Relaxed structures from a DFT study of interstitial Fe in SiO2 (P3221)

They can include metastable forms and reference structures, such as a clean host or a free molecule. Learned potentials proposed many of the starting structures, and made any amorphous part.

A periodic cell (FeO96Si48, charge -1, net moment 3 μB), relaxed in HSE06:
145
Lattice="-12.2981 4.2602 0 -2.4596 -12.7805 0 7.3788 4.2602 10.8321" pbc="T T T"
Si -6.108 -10.53 0.034
Si -8.534 2.39 0.029
Si -8.651 -6.341 0.07
O -2.253 -6.042 0.473
O -7.15 -6.061 0.634
O -4.662 -1.768 0.643
O -4.648 -10.335 0.665
O -9.608 -1.86 0.73
O -12.032 2.52 0.655
O -7.091 2.613 0.706
O -12.121 -2.55 1.004
O -2.137 -11.076 1.051
O -4.672 -6.76 1.06
O -7.117 -2.524 1.11
O -2.196 -2.538 1.057
O -9.55 1.818 1.146
O -9.568 -6.875 1.245
O -4.658 1.797 1.203
Fe -12.069 -4.686 1.308
Si -3.556 -10.829 1.748
Si -1.27 -6.466 1.657
Si -6.109 -6.535 1.759
Si -8.537 -2.325 1.846
Si -3.62 -2.276 1.762
Si -11.002 2.039 1.797
Si -6.1 2.086 1.859
Si -10.912 -6.388 2.137
O -1.676 -7.868 2.346
O -6.537 -7.928 2.437
O -4.119 -3.644 2.448
O -11.488 0.621 2.4
O -11.529 -7.907 2.485
O -1.608 0.594 2.457
O -6.642 0.698 2.466
O -8.95 -3.695 2.567
O -1.172 -5.312 2.756
O -3.469 -9.694 2.901
O -5.988 -5.412 2.912
O -8.451 -1.137 2.933
O -3.502 -1.148 2.904
O 1.34 -1.143 2.989
O -5.978 3.17 3.048
Si -2.563 -8.54 3.534
Si -0.161 -4.296 3.497
O -10.233 -5.937 3.601
Si -5.069 -4.283 3.588
Si -7.545 0.007 3.604
Si -2.564 -0.034 3.589
Si -10.005 4.269 3.616
Si -7.428 -8.505 3.653
Si -9.782 -4.408 3.769
O -3.487 -7.378 4.154
O -10.968 -3.394 4.237
O -6.016 -3.152 4.23
O -1.057 -3.178 4.212
O -8.493 1.105 4.298
O -3.498 1.084 4.265
O 1.334 1.11 4.317
O -8.195 -7.32 4.387
O 0.714 -5.096 4.574
O -1.621 -9.116 4.702
O -6.576 -0.636 4.72
O -4.003 3.587 4.746
O -4.15 -4.928 4.752
O -1.675 -0.697 4.757
O -9.103 3.617 4.796
O -8.721 -4.655 4.993
Si 1.258 -6.432 5.281
Si -3.579 -6.306 5.356
Si -1.166 -2.083 5.388
Si -6.088 -2.02 5.379
Si -3.584 2.198 5.427
Si -8.564 2.254 5.43
Si 1.331 2.294 5.402
Si -8.396 -6.164 5.49
O -9.549 -1.902 5.8
O -2.127 -6.042 6.002
O -4.622 -1.809 5.993
O 0.273 -1.824 6.049
O 2.787 2.54 6.032
O -2.16 2.407 6.136
O -7.111 2.508 6.076
O -6.966 -5.991 6.21
O -4.534 -6.899 6.507
O 0.312 -6.795 6.535
O -2.192 -2.638 6.498
O -4.658 1.732 6.534
O 2.737 -2.504 6.596
O -7.102 -2.447 6.557
O 0.343 1.902 6.615
O -7.029 6.098 6.569
Si -8.613 -2.223 7.067
Si -1.133 -6.516 7.186
Si -3.616 -2.266 7.167
Si 1.287 -2.232 7.231
Si -6.09 1.994 7.214
Si 3.801 2.055 7.18
Si -5.937 -6.626 7.25
Si -1.103 2.048 7.297
O 3.276 0.679 7.841
O -4.041 4.764 7.837
O -1.657 -7.871 7.876
O 3.196 -7.778 7.883
O -4.194 -3.561 7.914
O 0.781 -3.575 7.942
O -6.627 0.634 7.881
O 3.554 -5.174 7.993
O -1.473 0.664 8.015
O -3.426 -1.019 8.144
O -1.052 -5.383 8.324
O 1.344 -1.032 8.303
O 3.835 3.174 8.342
O -5.975 3.11 8.377
O -1.106 3.226 8.408
O -5.76 -5.604 8.459
Si 4.512 -4.212 8.845
Si 2.293 -8.474 9.016
Si -5.112 -4.255 9.049
Si -2.554 -0.009 9.015
Si 2.275 0.098 8.962
Si -5.02 4.242 9.002
Si -0.169 -4.25 9.052
Si -0.149 4.351 9.053
O -6.36 -3.345 9.497
O 3.653 -2.992 9.467
O -3.501 1.177 9.579
O 1.348 1.255 9.584
O -5.928 5.424 9.608
O 1.32 -7.402 9.717
O -1.154 -3.17 9.702
O -1.028 5.54 9.684
O -7.189 -0.809 10.037
O 5.696 3.641 10.142
O 0.767 -4.895 10.198
O -1.766 -0.696 10.23
O 3.145 -0.531 10.169
O -4.117 3.643 10.203
O 0.749 3.707 10.232
O -4.154 -4.745 10.258
Si -6.27 -2.067 10.518
O -4.773 -1.633 10.56
Si 3.642 -1.963 10.702
Si -3.61 2.232 10.779
Si 1.265 2.297 10.812
Si 6.227 2.266 10.78

A periodic cell (FeO96Si48, net moment 4 μB), relaxed in HSE06:
145
Lattice="-12.2981 4.2602 0 -2.4596 -12.7805 0 7.3788 4.2602 10.8321" pbc="T T T"
Si -8.621 -6.335 0.037
Si -6.143 -1.968 0.003
Si -8.551 2.372 0.034
Si -6.155 -10.502 0.057
O -2.26 -6.146 0.425
O -4.725 -10.29 0.742
O -7.152 -6.053 0.651
O -9.614 -1.798 0.726
O -4.696 -1.76 0.664
O -12.053 2.552 0.651
O -7.124 2.617 0.725
O -2.211 -11.02 1.034
O -12.094 -2.542 1.004
O -2.219 -2.501 1.033
O -4.681 -6.78 1.075
Fe -11.997 -4.651 1.127
O -7.149 -2.545 1.128
O -9.585 1.81 1.138
O -9.559 -6.934 1.183
O -4.706 1.796 1.208
Si -1.278 -6.484 1.633
Si -3.618 -10.804 1.784
Si -6.112 -6.539 1.78
Si -8.566 -2.31 1.849
Si -3.635 -2.263 1.764
Si -11.036 2.037 1.789
Si -6.138 2.078 1.874
Si -10.886 -6.475 2.051
O -1.597 -7.927 2.314
O -11.603 -7.905 2.413
O -4.112 -3.642 2.448
O -11.54 0.619 2.374
O -6.564 -7.921 2.467
O -9.079 -3.688 2.519
O -1.629 0.608 2.487
O -6.685 0.689 2.468
O -1.225 -5.315 2.712
O -3.464 -9.678 2.934
O -5.989 -5.405 2.921
O -3.523 -1.142 2.913
O -8.467 -1.163 2.968
O 1.325 -1.159 2.997
O -6.013 3.165 3.061
Si -2.525 -8.535 3.53
O -10.331 -5.895 3.486
Si -0.21 -4.303 3.471
Si -5.064 -4.273 3.591
Si -7.566 0 3.621
Si -2.596 -0.029 3.609
Si -10.017 4.255 3.602
Si -7.465 -8.512 3.67
Si -9.816 -4.407 3.779
O -3.41 -7.329 4.107
O -11.076 -3.461 4.184
O -1.085 -3.189 4.213
O -6.01 -3.141 4.234
O -8.525 1.089 4.315
O -3.534 1.089 4.284
O 1.353 1.113 4.309
O -8.271 -7.325 4.374
O 0.664 -5.142 4.52
O -1.575 -9.116 4.685
O -6.577 -0.623 4.727
O -9.039 3.634 4.728
O -4.15 -4.917 4.759
O -1.699 -0.697 4.765
O -4.056 3.589 4.783
O -8.768 -4.702 4.976
Si 1.197 -6.48 5.223
Si -3.564 -6.297 5.341
Si -1.181 -2.083 5.385
Si -6.09 -2.009 5.384
Si -8.554 2.269 5.415
Si 1.347 2.291 5.406
Si -8.399 -6.192 5.508
Si -3.612 2.197 5.452
O -9.57 -2.042 5.647
O -2.132 -6.031 6.022
O -4.634 -1.79 6.021
O 0.26 -1.815 6.036
O 2.806 2.525 6.031
O -2.173 2.403 6.135
O -7.098 2.48 6.07
O -6.955 -5.999 6.178
O -4.537 -6.944 6.449
O 0.302 -6.807 6.521
O -2.198 -2.63 6.507
O -7.129 -2.438 6.541
O 2.732 -2.407 6.592
O -4.659 1.722 6.586
O 0.342 1.913 6.604
O -7.019 6.093 6.603
Si -8.662 -2.173 6.964
Si -5.924 -6.651 7.211
Si -1.133 -6.516 7.195
Si -3.615 -2.254 7.178
Si 1.275 -2.199 7.224
Si -6.103 1.993 7.242
Si 3.807 2.072 7.207
Si -1.105 2.056 7.286
O 3.443 -4.985 7.647
O -4.058 4.759 7.812
O -1.654 -7.867 7.893
O 3.177 -7.643 7.916
O -4.186 -3.55 7.928
O 0.802 -3.563 7.922
O 3.274 0.712 7.887
O -6.641 0.654 7.96
O -1.459 0.668 8.017
O -3.421 -1.025 8.186
O -1.035 -5.375 8.321
O 1.315 -1.007 8.307
O 3.849 3.235 8.319
O -5.722 -5.631 8.419
O -6.011 3.14 8.377
O -1.114 3.23 8.399
Si 4.359 -4.211 8.712
Si 2.285 -8.406 9.014
Si -5.087 -4.296 9.034
Si -0.154 -4.231 9.028
Si -2.542 0.014 9.014
Si 2.262 0.102 8.983
Si -5.054 4.278 8.981
Si -0.157 4.348 9.059
O 3.558 -3.017 9.445
O -6.319 -3.401 9.532
O -1.134 -3.116 9.641
O -3.484 1.201 9.596
O 1.326 1.247 9.612
O -5.941 5.476 9.583
O 1.296 -7.366 9.737
O -1.044 5.534 9.683
O 4.694 -5.338 9.785
O 5.7 3.697 10.127
O 0.742 -4.86 10.215
O 3.132 -0.552 10.179
O -4.154 3.686 10.196
O -4.139 -4.75 10.257
O -1.816 -0.679 10.276
O 0.714 3.697 10.251
Si -6.507 -2.068 10.419
O -5.152 -1.263 10.454
Si 3.607 -1.999 10.689
Si -3.603 2.299 10.758
Si 6.207 2.31 10.764

A periodic cell (FeO96Si48, charge -2, net moment 2 μB), relaxed in HSE06:
145
Lattice="-12.2981 4.2602 0 -2.4596 -12.7805 0 7.3788 4.2602 10.8321" pbc="T T T"
Si -1.192 -2.007 0.004
Si -6.073 -10.47 0.056
Fe -12.445 -4.798 0.454
O -7.087 -6.022 0.64
O -4.646 -1.86 0.645
O -9.577 -1.744 0.645
O -7.024 2.368 0.634
O -4.657 -10.194 0.739
O -2.248 -5.872 0.699
O -12.048 2.461 0.665
O -9.596 -6.724 1.045
O -12.001 -2.568 1.094
O -7.125 -2.512 1.133
O -9.55 1.871 1.085
O -2.295 -11.27 1.192
O -4.632 -6.722 1.209
O -2.197 -2.5 1.175
O -4.581 1.813 1.248
Si -11.101 -6.252 1.629
Si -1.183 -6.511 1.704
Si -3.665 -10.824 1.843
Si -6.098 -6.507 1.811
Si -8.57 -2.261 1.796
Si -3.653 -2.307 1.828
Si -6.053 1.984 1.849
Si -10.982 2.056 1.792
O -11.607 -7.762 2.192
O -6.63 -7.889 2.449
O -1.667 -7.889 2.398
O -4.159 -3.67 2.516
O -9.071 -3.631 2.46
O -6.527 0.588 2.485
O -1.858 0.644 2.509
O -11.43 0.662 2.473
O -0.993 -5.411 2.877
O -8.471 -1.115 2.922
O 1.41 -1.081 2.934
O -3.483 -9.707 3.003
O -6.067 -5.392 2.987
O -3.652 -1.173 2.973
O -6.058 3.141 2.975
O -10.752 -5.577 3.133
Si -9.899 4.365 3.434
Si -7.559 -8.508 3.61
Si -2.564 -8.53 3.576
Si -9.951 -4.306 3.645
Si -0.102 -4.273 3.57
Si -7.528 -0.004 3.603
Si -5.12 -4.28 3.663
Si -2.743 -0.034 3.653
O -3.503 -7.387 4.211
O -10.973 -3.189 4.212
O -1.081 -3.163 4.215
O -8.451 1.174 4.177
O 1.474 1.184 4.204
O -8.449 -7.36 4.29
O -6.03 -3.14 4.337
O -3.682 1.066 4.353
O -8.9 3.72 4.548
O -1.6 -9.097 4.739
O 0.785 -4.923 4.743
O -4.14 3.62 4.73
O -4.198 -4.942 4.812
O -8.95 -4.806 4.821
O -1.779 -0.691 4.765
O -6.638 -0.638 4.771
Si -8.505 2.344 5.293
Si -3.628 -6.321 5.408
Si 1.305 -6.32 5.364
Si -8.503 -6.224 5.432
Si -1.226 -2.066 5.391
Si -3.668 2.257 5.443
Si 1.368 2.284 5.357
Si -6.125 -1.987 5.478
O -9.521 -1.881 5.926
O -7.078 2.515 6.015
O -2.172 2.485 6.006
O -7.039 -6.045 6.078
O -2.191 -6.033 6.072
O 0.196 -1.775 6.066
O -4.642 -1.703 6.051
O 2.773 2.542 6.089
O 2.697 -2.344 6.387
O -4.62 -6.922 6.531
O 0.285 -6.789 6.531
O -2.247 -2.615 6.513
O 0.311 1.755 6.457
O -7.059 6.078 6.591
O -7.103 -2.425 6.659
O -4.634 1.859 6.652
Si 1.3 -2.235 7.149
Si -1.131 1.971 7.122
Si -6.055 -6.631 7.21
Si -1.145 -6.514 7.205
Si -3.665 -2.263 7.2
Si -6.147 1.967 7.237
Si 3.79 2.071 7.244
Si -8.576 -2.032 7.255
O -1.638 0.581 7.747
O -4.297 -3.587 7.835
O 0.837 -3.62 7.825
O -6.612 0.571 7.791
O -4.198 4.794 7.829
O -1.683 -7.872 7.88
O 3.273 0.701 7.91
O 3.222 -7.673 7.972
O 3.609 -4.913 8.013
O -1.022 -5.378 8.333
O 1.391 -1.104 8.29
O -1.022 3.051 8.313
O -5.892 -5.572 8.395
O -3.467 -1.16 8.355
O -6.138 3.132 8.374
O 3.873 3.227 8.358
Si -4.971 -4.415 9.041
Si -0.095 -4.234 8.989
Si -2.522 -0.012 8.957
Si 2.318 -0.008 9.003
Si -5.153 4.222 9.004
Si -0.117 4.183 9.004
Si 2.332 -8.422 9.059
Si -7.443 -0.048 9.145
O -1.033 -3.087 9.604
O -7.366 -1.673 9.604
O -3.427 1.148 9.607
O 3.734 -3.167 9.709
O 1.329 1.085 9.654
O -6.03 5.398 9.671
O 1.343 -7.379 9.783
O -1.112 5.182 9.756
O -3.762 -5.058 9.884
O -5.853 -3.63 10.07
O -1.55 -0.589 10.094
O 0.857 3.577 10.13
O 0.77 -4.862 10.194
O 3.201 -0.643 10.176
O -6.253 0.421 10.241
O -4.198 3.599 10.152
O 5.692 3.635 10.189
Si -6.312 -2.207 10.734
Si -1.155 -1.994 10.792
Si 3.737 -2.036 10.818
Si -3.618 2.239 10.772
Si 1.288 2.192 10.815
Si -1.077 6.427 10.78

A periodic cell (FeO96Si48, charge -1, net moment 3 μB), relaxed in HSE06:
145
Lattice="-12.2981 4.2602 0 -2.4596 -12.7805 0 7.3788 4.2602 10.8321" pbc="T T T"
Si -6.039 -10.466 0.025
Si -6.04 -2.014 0.025
Si -8.529 2.245 0.025
O -7.042 -6.182 0.54
O -4.566 -10.096 0.561
O -2.143 -6.068 0.597
O -11.948 -6.013 0.596
O -9.497 -1.788 0.634
O -11.996 2.458 0.594
O -4.592 -1.737 0.658
O -7.085 2.466 0.703
O -2.129 -10.981 1.053
O -9.561 1.695 1.136
O -9.507 -6.78 1.209
O -4.587 -6.794 1.178
O -7.038 -2.529 1.178
O -2.157 -2.513 1.157
O -11.966 -2.426 1.183
O -4.578 1.875 1.212
Si -3.58 -10.692 1.696
Si -6.069 -6.553 1.763
Si -10.98 -6.488 1.793
Si -1.141 -6.479 1.794
Si -8.492 -2.257 1.808
Si -3.591 -2.229 1.831
Si -11.009 1.997 1.785
Si -6.045 2.034 1.856
O -1.786 0.721 2.165
O -6.56 -7.887 2.513
O -1.59 -7.878 2.453
O -11.513 -7.84 2.462
O -9.002 -3.629 2.47
O -4.15 -3.604 2.455
O 0.727 -3.587 2.5
O -6.509 0.647 2.528
O -6.1 -5.327 2.799
O -3.459 -9.634 2.917
O -10.936 -5.33 2.915
O -1.164 -5.33 2.918
O -8.415 -1.109 2.936
O 1.413 -1.099 2.878
O -3.479 -1.1 2.961
O -6.018 3.174 2.995
Si -5.174 -4.232 3.527
Si -2.424 0.023 3.487
Si -2.536 -8.501 3.599
Si -9.99 -4.222 3.593
Si -0.293 -4.159 3.622
Si -7.489 0.006 3.642
Si -10 4.285 3.589
Si -7.503 -8.513 3.663
O -6.117 -3.093 4.15
O -10.892 -3.03 4.186
O -1.158 -0.596 4.227
O -3.331 1.163 4.201
O -8.423 -7.372 4.33
O -3.401 -7.328 4.271
O -1.254 -3.067 4.254
O -8.457 1.134 4.261
O 1.366 1.149 4.256
O -4.356 -4.95 4.703
O -9.066 3.647 4.734
O -1.642 -9.144 4.774
O -9.134 -4.885 4.783
O 0.603 -4.851 4.787
O -6.606 -0.639 4.824
O -4.115 3.589 4.784
Si -3.68 -6.234 5.438
Si 1.186 -6.222 5.37
Si -6.194 -2.091 5.418
Si -1.358 -1.817 5.391
Si -3.587 2.187 5.398
Si 1.283 2.245 5.429
Si -8.598 2.264 5.406
Si -8.572 -6.232 5.46
O -2.691 -0.997 5.969
O -7.149 -5.921 6.131
O 0.125 -1.675 6.114
O -7.166 2.522 6.094
O 2.735 2.472 6.084
O 2.549 -5.908 6.153
O -2.219 2.482 6.187
O -4.864 -2.085 6.253
O -4.757 -6.927 6.443
O 0.155 -6.89 6.422
O -7.355 -2.608 6.407
O -4.699 1.66 6.446
O 2.621 -2.469 6.5
O -2.03 -3.019 6.605
O 0.27 1.782 6.59
O -7.112 6.044 6.621
Fe -2.509 -4.848 6.814
Si -3.412 -2.114 7.011
Si -1.208 -6.629 7.224
Si -6.107 -6.518 7.209
Si -8.69 -2.265 7.2
Si 1.173 -2.216 7.179
Si -6.104 1.954 7.164
Si -1.167 1.982 7.289
Si 3.723 1.987 7.256
O 3.067 -7.898 7.838
O 0.726 -3.62 7.849
O -6.66 0.582 7.789
O -1.636 -8.026 7.89
O -3.908 -3.705 7.868
O 3.236 0.586 7.876
O -4.216 4.912 7.863
O -1.596 0.621 8.003
O -5.865 -5.411 8.35
O -1.003 -5.519 8.444
O 3.835 -5.463 8.39
O -3.455 -1.242 8.413
O 1.337 -1.143 8.385
O -5.951 3.031 8.357
O -1.101 3.107 8.447
O 3.74 3.094 8.434
Si -0.145 -4.27 9.026
Si -4.932 -4.249 8.979
Si -7.533 -0.036 8.989
Si 2.295 -0.034 9.031
Si -5.073 4.203 9.018
Si 2.245 -8.553 9.054
Si -2.587 -0.068 9.065
Si -0.142 4.223 9.072
O -5.896 -3.101 9.579
O -1.166 -3.209 9.675
O 3.83 -3.169 9.659
O -3.545 1.057 9.724
O 1.408 1.136 9.691
O -6.042 5.283 9.712
O -1.031 5.426 9.659
O 1.375 -7.411 9.782
O -6.53 -0.612 10.109
O -4.071 3.597 10.128
O 5.722 3.563 10.108
O -4.111 -4.885 10.229
O 0.817 -4.852 10.169
O -1.657 -0.67 10.244
O 3.226 -0.678 10.181
O 0.779 3.627 10.248
Si -6.006 -1.994 10.744
Si -1.165 -2.078 10.826
Si 3.769 -2.051 10.818
Si -3.578 2.232 10.825
Si 6.217 2.203 10.813
